Relaxed structures: P6/mmm TaB2(0001) on Fm-3m K2SiF6(111)

3 cells of TaB2(0001) on 1 of K2SiF6(111), with [01-10] along [10-1]; the film is strained by +4.7% and +4.7% in the plane and −2.5% along its normal. The learned potential PET-MAD placed the film on the substrate, for up to three pairs of terminations. DFT then relaxed up to 6 Å on each side of the interface, with the rest of the substrate held and the rest of the film rigid, and the same atoms of each slab alone.

The interface (24 B, 24 F, 8 K, 4 Si and 12 Ta atoms), relaxed in r2SCAN+rVV10:
72
Lattice="5.5895 0 0 -2.7947 4.8406 0 0 0 44.8" pbc="T T F"
K -0.003 3.221 6.801
F 1.202 0.691 6.904
F 4.378 0.693 6.906
F 2.79 3.443 6.905
Si 2.79 4.837 7.861
F -0.004 1.377 8.854
F -1.604 4.145 8.854
F 1.594 4.147 8.855
K 2.792 1.609 9.069
K 0 0 11.362
F 2.795 0.226 11.522
F 1.593 2.307 11.522
F 3.996 2.307 11.522
Si 2.795 1.613 12.503
F 1.593 0.92 13.484
F 3.996 0.92 13.484
F 2.795 3.001 13.484
K 0 3.227 13.644
K 2.795 1.613 15.926
F 0 1.84 16.086
F -1.201 3.921 16.086
F 1.201 3.921 16.086
Si 0 3.227 17.067
F -1.201 2.534 18.048
F 1.201 2.534 18.048
F 0 4.614 18.048
K 0 0 18.208
K 0.007 3.222 20.54
F 1.196 0.7 20.76
F 4.392 0.67 20.761
F 2.819 3.453 20.76
Si -2.786 4.834 21.757
F -0.013 1.388 22.713
F 1.607 4.118 22.714
F -1.567 4.156 22.712
K 2.803 1.607 22.816
Ta -0.913 1.592 26.693
Ta 1.876 3.206 26.693
Ta -0.913 4.823 26.695
B 0.95 1.593 28.122
B 2.812 1.595 28.121
B -1.848 3.204 28.118
B 0.016 3.208 28.12
B -2.777 4.821 28.12
B 0.947 4.822 28.121
Ta -0.913 1.593 29.762
Ta 1.879 3.208 29.762
Ta -0.916 4.82 29.763
B 0.948 1.593 31.359
B 2.812 1.593 31.359
B -1.846 3.207 31.359
B 0.017 3.207 31.359
B -2.778 4.82 31.359
B 0.948 4.821 31.359
Ta -0.915 1.593 32.972
Ta 1.88 3.207 32.972
Ta -0.915 4.821 32.972
B 0.948 1.593 34.566
B 2.81 1.593 34.566
B -1.847 3.206 34.566
B 0.016 3.206 34.566
B -2.779 4.82 34.566
B 0.948 4.82 34.566
Ta -0.916 1.589 36.16
Ta 1.879 3.203 36.16
Ta -0.916 4.816 36.16
B 0.947 1.593 37.726
B 2.81 1.59 37.722
B -1.847 3.206 37.726
B 0.015 3.204 37.722
B -2.779 4.817 37.722
B 0.947 4.82 37.726

The slab of Fm-3m K2SiF6(111) alone (24 F, 8 K and 4 Si atoms), relaxed in r2SCAN+rVV10:
36
Lattice="5.5895 0 0 -2.7947 4.8406 0 0 0 30.24" pbc="T T F"
K -0.003 3.221 7.135
F 1.202 0.691 7.238
F 4.378 0.693 7.24
F 2.79 3.443 7.239
Si 2.79 4.837 8.195
F -0.004 1.377 9.188
F -1.604 4.145 9.188
F 1.594 4.147 9.189
K 2.792 1.609 9.403
K 0 0 11.696
F 2.795 0.226 11.856
F 1.593 2.307 11.856
F 3.996 2.307 11.856
Si 2.795 1.613 12.837
F 1.593 0.92 13.818
F 3.996 0.92 13.818
F 2.795 3.001 13.818
K 0 3.227 13.978
K 2.795 1.613 16.26
F 0 1.84 16.42
F -1.201 3.921 16.42
F 1.201 3.921 16.42
Si 0 3.227 17.401
F -1.201 2.534 18.382
F 1.201 2.534 18.382
F 0 4.614 18.382
K 0 0 18.542
K 0.005 3.234 20.835
F 1.203 0.697 21.034
F 4.399 0.7 21.03
F 2.8 3.466 21.035
Si 0.005 0.009 22.03
F 0.004 1.405 22.98
F -1.586 4.153 22.986
F 1.59 4.155 22.982
K 2.799 1.623 23.08

The strained slab of P6/mmm TaB2(0001) alone (24 B and 12 Ta atoms), relaxed in r2SCAN+rVV10:
36
Lattice="5.5895 0 0 -2.7947 4.8406 0 0 0 25.6" pbc="T T F"
Ta -0.913 1.594 7.318
Ta 1.881 3.208 7.318
Ta -0.913 4.821 7.318
B 0.949 1.593 8.742
B 2.814 1.595 8.742
B -1.845 3.207 8.742
B 0.019 3.208 8.742
B -2.776 4.822 8.742
B 0.949 4.821 8.742
Ta -0.913 1.594 10.383
Ta 1.882 3.208 10.383
Ta -0.913 4.821 10.383
B 0.95 1.594 11.979
B 2.813 1.594 11.979
B -1.845 3.208 11.979
B 0.018 3.208 11.979
B -2.776 4.821 11.979
B 0.95 4.821 11.979
Ta -0.913 1.594 13.593
Ta 1.882 3.208 13.593
Ta -0.913 4.821 13.593
B 0.95 1.594 15.187
B 2.812 1.593 15.186
B -1.845 3.207 15.187
B 0.017 3.207 15.186
B -2.777 4.821 15.186
B 0.95 4.821 15.187
Ta -0.914 1.59 16.78
Ta 1.881 3.204 16.78
Ta -0.914 4.817 16.78
B 0.949 1.593 18.346
B 2.812 1.591 18.342
B -1.846 3.207 18.346
B 0.017 3.204 18.342
B -2.778 4.818 18.342
B 0.949 4.821 18.346

The interface (24 B, 24 F, 8 K, 4 Si and 12 Ta atoms), relaxed in r2SCAN+rVV10:
72
Lattice="5.5895 0 0 -2.7947 4.8406 0 0 0 43.2" pbc="T T F"
K -0.003 3.221 6.607
F 1.202 0.691 6.71
F 4.378 0.693 6.712
F 2.79 3.443 6.711
Si 2.79 4.837 7.667
F -0.004 1.377 8.66
F -1.604 4.145 8.661
F 1.594 4.147 8.661
K 2.792 1.609 8.875
K 0 0 11.168
F 2.795 0.226 11.328
F 1.593 2.307 11.328
F 3.996 2.307 11.328
Si 2.795 1.613 12.309
F 1.593 0.92 13.29
F 3.996 0.92 13.29
F 2.795 3.001 13.29
K 0 3.227 13.45
K 2.795 1.613 15.732
F 0 1.84 15.892
F -1.201 3.921 15.892
F 1.201 3.921 15.892
Si 0 3.227 16.873
F -1.201 2.534 17.854
F 1.201 2.534 17.854
F 0 4.614 17.854
K 0 0 18.014
K 0.002 3.234 20.297
F 1.198 0.699 20.478
F 4.395 0.699 20.48
F 2.796 3.468 20.479
Si 0.002 0.009 21.474
F 0.002 1.404 22.426
F -1.584 4.151 22.425
F 1.589 4.152 22.427
K 2.796 1.623 22.509
B 1.86 0.041 25.5
B 3.698 0.04 25.501
B 0.937 1.637 25.502
B 4.621 1.639 25.501
B 1.858 3.231 25.501
B 3.701 3.23 25.5
Ta 5.574 0.023 27.092
Ta 2.779 1.636 27.148
Ta -0.015 3.25 27.098
B 1.847 0.022 28.672
B 3.711 0.016 28.672
B -0.942 1.64 28.672
B 0.91 1.632 28.672
B 1.848 3.257 28.672
B 3.711 3.251 28.671
Ta 5.574 0.023 30.272
Ta 2.779 1.636 30.272
Ta -0.016 3.25 30.272
B 1.848 0.023 31.885
B 3.711 0.023 31.885
B 0.916 1.636 31.885
B 4.642 1.636 31.885
B 1.848 3.25 31.885
B 3.711 3.25 31.885
Ta 5.573 0.02 33.474
Ta 2.779 1.634 33.474
Ta -0.016 3.247 33.474
B 1.847 0.021 35.133
B 3.708 0.021 35.133
B 0.913 1.635 35.133
B 4.641 1.634 35.133
B 1.847 3.248 35.133
B 3.708 3.248 35.133
Ta 5.572 0.021 36.609
Ta 2.777 1.634 36.609
Ta -0.018 3.248 36.609

The strained slab of P6/mmm TaB2(0001) alone (24 B and 12 Ta atoms), relaxed in r2SCAN+rVV10:
36
Lattice="5.5895 0 0 -2.7947 4.8406 0 0 0 25.6" pbc="T T F"
B 1.847 0.026 7.237
B 3.709 0.025 7.237
B -0.947 1.64 7.237
B 0.915 1.639 7.237
B 1.847 3.254 7.237
B 3.71 3.252 7.237
Ta 5.573 0.026 8.851
Ta 2.779 1.639 8.851
Ta -0.016 3.253 8.851
B 1.849 0.029 10.409
B 3.708 0.023 10.409
B -0.946 1.643 10.409
B 0.914 1.636 10.409
B 3.708 3.25 10.409
B 1.849 3.256 10.409
Ta 5.573 0.026 12.008
Ta 2.779 1.639 12.008
Ta -0.016 3.253 12.008
B 1.847 0.026 13.622
B 3.71 0.026 13.622
B 0.916 1.639 13.622
B 4.642 1.639 13.622
B 1.847 3.253 13.622
B 3.71 3.253 13.622
Ta 5.573 0.023 15.21
Ta 2.778 1.637 15.21
Ta -0.017 3.25 15.21
B 1.846 0.024 16.869
B 3.707 0.024 16.87
B 0.912 1.638 16.87
B 4.641 1.637 16.869
B 1.846 3.251 16.869
B 3.707 3.251 16.87
Ta 5.571 0.024 18.346
Ta 2.776 1.637 18.346
Ta -0.019 3.251 18.346
